Relaxed surfaces of LaPtAu2 (C2/c)

Miller indices refer to the conventional cell with roughly a = 5.4 Å, b = 13.9 Å, c = 5.4 Å, beta = 118.1°. A slab's termination, or an adsorbate's site, needn't be the most stable one. Unless it was free, the lattice is the bulk crystal's, which may come from another functional.

A (17-1) slab (36 Au, 18 La and 18 Pt atoms), relaxed in r2SCAN+rVV10:
72
Lattice="5.4578 0 0 -1.3935 17.3728 0 0 0 31.3302" pbc="T T F"
Au 4.516 3.42 7.914
La 1.78 4.941 8.002
Pt 0.284 7.411 8.514
Pt 3.097 7.393 8.54
Au 1.84 1.52 8.702
Au 1.473 13.308 8.698
La 1.571 10.177 8.911
Au 4.425 12.259 9.018
Au 0.538 16.185 9.495
La 4.599 0.51 9.707
Au 4.292 9.379 10.168
Au 3.258 14.713 10.178
Pt 0.448 3.28 10.334
Pt 3.178 3.317 10.355
La 4.484 6.084 10.775
Au 1.779 7.834 10.901
Au 3.087 11.756 11.346
La 0.47 13.587 11.516
Pt -0.877 16.335 12
Pt 1.853 16.37 12.026
Au 1.725 5.066 12.06
Au 0.652 10.312 12.072
La 1.895 1.783 12.552
Au 4.661 3.577 12.749
Au 0.579 7.499 13.28
La 3.353 9.286 13.343
Au 4.59 0.719 13.809
Pt -0.816 12.054 13.775
Pt 1.93 12.116 13.818
Au 3.492 6.02 13.96
La 3.259 14.892 14.333
Au 0.555 16.609 14.447
Au 3.403 3.187 15.095
La 0.738 4.958 15.223
Au 0.496 13.788 15.605
Au 0.864 1.761 15.725
Pt 2.048 7.746 15.659
Pt 4.77 7.803 15.671
La 0.622 10.591 16.107
Au 3.415 12.362 16.235
Au -0.588 16.313 16.883
La 3.559 0.657 16.998
Au 3.326 9.529 17.37
Pt 4.888 3.433 17.512
Au 2.228 14.83 17.521
Pt 2.176 3.495 17.555
La 3.465 6.263 17.987
Au 0.781 8.05 18.051
Au 2.157 11.972 18.581
La -0.534 13.766 18.778
Au 0.709 5.238 19.258
Au -0.364 10.484 19.27
Pt 0.843 16.587 19.331
Pt 3.572 16.552 19.305
La 0.89 1.962 19.814
Au 3.731 3.794 19.984
Au -0.418 7.715 20.429
La 2.334 9.465 20.555
Pt 3.64 12.232 20.975
Pt 0.913 12.269 20.996
Au 3.56 0.836 21.152
Au 2.526 6.17 21.162
La 2.219 15.039 21.623
Au -0.571 16.737 21.835
Au 2.393 3.29 22.312
La -0.21 5.372 22.419
Au -0.112 2.241 22.632
Au -0.48 14.029 22.628
Pt 1.076 8.139 22.816
Pt 3.722 8.156 22.79
La -0.419 10.608 23.328
Au 2.302 12.129 23.416

A (041) slab (16 Au, 8 La and 8 Pt atoms), relaxed in r2SCAN+rVV10 with the first 16 atoms held:
32
Lattice="5.3126 0 0 2.3791 11.6035 0 0 0 25.3447" pbc="T T F"
Pt 3.286 6.975 10.582
La 2.027 4.168 10.711
Au 5.872 10.858 10.683
Au 4.752 2.412 11.035
Au 3.217 9.672 11.548
Au 2.097 1.226 11.9
La 5.942 7.916 11.872
Pt 4.683 5.109 12.001
Pt 0.768 3.187 13.344
Au 3.355 7.07 13.445
La 4.822 0.38 13.473
Au 4.614 10.227 13.797
Au 6.012 5.884 14.31
La 3.424 4.128 14.634
Au 1.958 9.042 14.661
Pt 2.166 1.321 14.763
La 4.453 8.08 8.008
Pt 5.591 10.697 7.972
Au 0.961 3.216 8.073
Au 1.704 6.232 8.34
Au 3.435 2.068 8.588
La 0.808 0.202 9.087
Au 4.547 5.056 9.053
Pt 1.878 8.884 9.218
Pt 5.952 11.016 16.127
Au 0.905 3.24 16.291
La 4.643 8.094 16.257
Au 2.017 6.228 16.757
Au 3.748 2.064 17.005
La 0.999 0.216 17.336
Au 4.491 5.08 17.272
Pt 2.239 9.202 17.373

A (061) slab (24 Au, 12 La and 12 Pt atoms), relaxed in r2SCAN+rVV10 with the first 20 atoms held:
48
Lattice="5.3126 0 0 -0.4158 15.6372 0 0 0 27.6926" pbc="T T F"
Au 3.355 0.806 11.666
La 0.352 14.657 11.675
Au 1.957 5.172 11.928
La 4.545 6.958 11.919
Pt 0.491 9.743 12.288
Au 4.614 3.852 12.569
Au 3.077 13.547 13.074
Pt 1.888 7.656 13.355
La 3.147 10.441 13.724
Au 0.422 12.227 13.715
Au 4.752 0.956 13.977
La 2.027 2.742 13.969
Pt 3.286 5.527 14.338
Au 1.681 15.273 14.619
Au 0.56 9.331 15.123
Pt 4.683 3.44 15.404
La 0.629 6.225 15.774
Au 3.217 8.011 15.765
Au 1.819 12.377 16.027
La 4.406 14.163 16.018
La 4.234 15.577 7.946
Au 1.448 13.743 7.98
Pt 0.512 2.58 8.432
Au 4.438 12.387 8.522
Au 3.566 6.544 9.114
Pt 2.073 0.542 9.254
Au 0.739 5.357 9.391
La 3.411 3.395 9.646
La 1.706 11.135 9.823
Au 4.301 9.368 9.883
Pt 3.042 14.019 10.256
Au 1.78 8.058 10.475
Au 0.833 2.176 11.153
Pt 4.371 11.857 11.283
Pt 0.803 1.326 16.41
Au 4.341 11.007 16.539
Au 3.394 5.125 17.217
Pt 1.716 14.802 17.437
Au 0.873 3.815 17.809
La 3.468 2.048 17.869
La 1.763 9.788 18.046
Au 4.435 7.826 18.302
Pt 3.101 12.641 18.438
Au 1.608 6.639 18.579
Au 0.736 0.796 19.17
Pt 4.662 10.602 19.26
La 0.525 13.243 19.746
Au 3.31 15.077 19.712

A (001) slab (12 Au, 6 La and 6 Pt atoms), relaxed in r2SCAN+rVV10 with the first 8 atoms held:
24
Lattice="5.3126 0 0 2.6563 6.8366 0 0 0 28.8272" pbc="T T F"
Au 4.891 1.072 12.508
Pt 6.219 3.395 13.242
La 3.563 4.991 13.242
Au 2.235 1.072 13.975
Au 6.288 5.764 14.852
La 4.96 1.845 15.586
Pt 2.304 3.442 15.586
Au 3.633 5.764 16.319
Au 2.07 0.898 8.096
La 6.092 4.807 8.573
Pt 3.194 3.327 8.713
Au 4.732 1.058 9.099
Au 3.489 5.755 10.028
La 2.158 1.79 10.939
Pt 4.842 3.453 10.907
Au 6.202 5.751 11.569
Au 2.321 1.086 17.259
Pt 3.682 3.383 17.92
La 6.365 5.047 17.888
Au 5.035 1.081 18.799
Au 3.791 5.778 19.729
Pt 5.329 3.51 20.114
La 2.432 2.03 20.254
Au 6.453 5.939 20.731

A (011) slab (20 Au, 10 La and 10 Pt atoms), relaxed in r2SCAN+rVV10 with the first 12 atoms held:
40
Lattice="5.3126 0 0 2.5177 14.4544 0 0 0 26.0332" pbc="T T F"
La 3.424 10.048 11.31
Au 7.408 13.046 11.562
Au 0.838 3.314 12.254
La 4.822 6.312 12.506
Au 4.753 12.57 12.95
Pt 0.907 0.551 13.009
Pt 2.166 7.822 13.024
Au 6.15 10.257 13.083
La 3.563 2.061 13.527
Au 2.234 5.059 13.779
Au 3.494 9.781 14.472
La 7.478 12.779 14.724
Au 3.217 4.73 8.128
La 2.104 7.936 8.191
Au 3.417 11.722 8.609
Au 7.35 14.068 8.615
Pt 3.365 2.01 8.674
Pt 4.484 9.278 8.756
La 0.657 3.429 9.07
Au 4.825 6.584 9.281
Au 6.106 11.314 9.769
La 4.684 14.223 10.23
Au 2.069 6.062 10.7
Pt 6.183 8.555 10.78
Pt 4.821 1.336 10.858
Au 3.477 3.78 10.964
Au 4.908 4.593 15.069
Pt 3.563 7.037 15.175
Au 1.004 2.311 15.333
Pt 4.72 14.272 15.253
La 6.218 8.604 15.803
Au 4.796 11.513 16.264
Au 3.56 1.789 16.752
La 2.415 4.944 16.963
Pt 6.418 13.549 17.277
Pt 5.019 6.363 17.359
Au 3.553 8.759 17.418
Au 2.173 11.106 17.425
La 0.968 0.437 17.842
Au 5.168 3.643 17.906

A (100) slab (20 Au, 10 La and 10 Pt atoms), relaxed in r2SCAN+rVV10 with the first 12 atoms held:
40
Lattice="5.3211 0 0 0 13.6731 0 0 0 26.6458" pbc="T T F"
Au 1.606 1.072 11.805
Au 4.267 12.601 11.805
Au 0.238 5.764 12.5
Au 2.899 7.909 12.5
La 4.285 1.845 13.323
Pt 1.624 3.395 13.323
Pt 4.285 10.278 13.323
La 1.624 11.828 13.323
Au 3.01 5.764 14.145
Au 0.349 7.909 14.145
Au 1.642 1.072 14.84
Au 4.303 12.601 14.84
Au 2.824 5.593 8.007
Au 0.163 8.08 8.007
La 1.377 2.104 8.736
La 4.038 11.569 8.736
Pt 3.889 3.318 8.821
Pt 1.229 10.355 8.821
Au 0.223 5.611 9.18
Au 2.884 8.063 9.18
Au 4.077 0.927 10.02
Au 1.417 12.746 10.02
Pt 0.226 3.433 11.023
La 2.873 5.089 10.976
La 0.212 8.584 10.976
Pt 2.887 10.24 11.023
Pt 3.022 3.433 15.623
Pt 0.361 10.24 15.623
La 0.375 5.089 15.669
La 3.036 8.584 15.669
Au 4.492 0.927 16.626
Au 1.831 12.746 16.626
Au 3.025 5.611 17.466
Au 0.364 8.063 17.466
Pt 4.68 3.318 17.825
Pt 2.019 10.355 17.825
La 1.871 2.104 17.91
La 4.531 11.569 17.91
Au 0.425 5.593 18.638
Au 3.085 8.08 18.638

A (081) slab (28 Au, 14 La and 14 Pt atoms), relaxed in r2SCAN+rVV10 with the first 24 atoms held:
56
Lattice="5.3126 0 0 2.1019 19.9587 0 0 0 27.777" pbc="T T F"
Au 4.476 9.867 11.534
La 3.424 0.748 11.754
Au 0.699 2.526 11.928
Pt 5.665 15.756 11.859
Au 4.614 6.841 12.637
Pt 1.75 13.57 12.706
La 1.888 8.619 12.812
Au 2.939 19.459 13.031
Au 1.958 5.462 13.14
La 3.009 16.303 13.359
Pt 3.147 11.352 13.465
Au 5.596 18.08 13.534
Au 2.096 2.437 14.243
Pt 4.545 9.166 14.312
La 4.683 4.214 14.418
Au 5.734 15.055 14.637
Au 4.753 1.058 14.746
La 5.803 11.899 14.965
Pt 5.942 6.947 15.071
Au 3.078 13.676 15.14
Au 6.993 17.992 15.849
Pt 2.027 4.761 15.918
La 4.267 19.769 16.023
Au 3.216 10.651 16.243
Au 4.516 0.244 7.972
La 1.991 2.049 8.13
Au 4.332 18.758 8.4
Pt 3.159 4.609 8.878
Pt 4.736 2.517 9.506
Au 4.169 15.71 9.482
La 6.909 17.417 9.555
Au 0.915 8.497 9.98
Au 1.835 14.288 9.994
La 0.765 5.31 10.182
Au 3.398 7.272 10.152
Pt 0.81 0.262 10.266
Au 1.665 11.227 11.045
La 4.4 12.999 11.148
Pt 4.27 17.995 11.102
Au 3.498 3.958 11.557
Au 4.193 16.559 16.22
La 3.292 7.518 16.629
Pt 3.422 2.522 16.675
Au 6.027 9.291 16.732
Pt 4.78 0.297 17.511
Au 4.294 13.245 17.625
La 1.614 15.207 17.595
Au 5.857 6.229 17.783
Au 1.464 12.02 17.797
La 0.783 3.1 18.222
Au 3.523 4.807 18.295
Pt 2.955 18 18.271
Pt 4.532 15.909 18.899
Au 3.36 1.759 19.377
La 5.7 18.469 19.647
Au 1.074 0.315 19.805
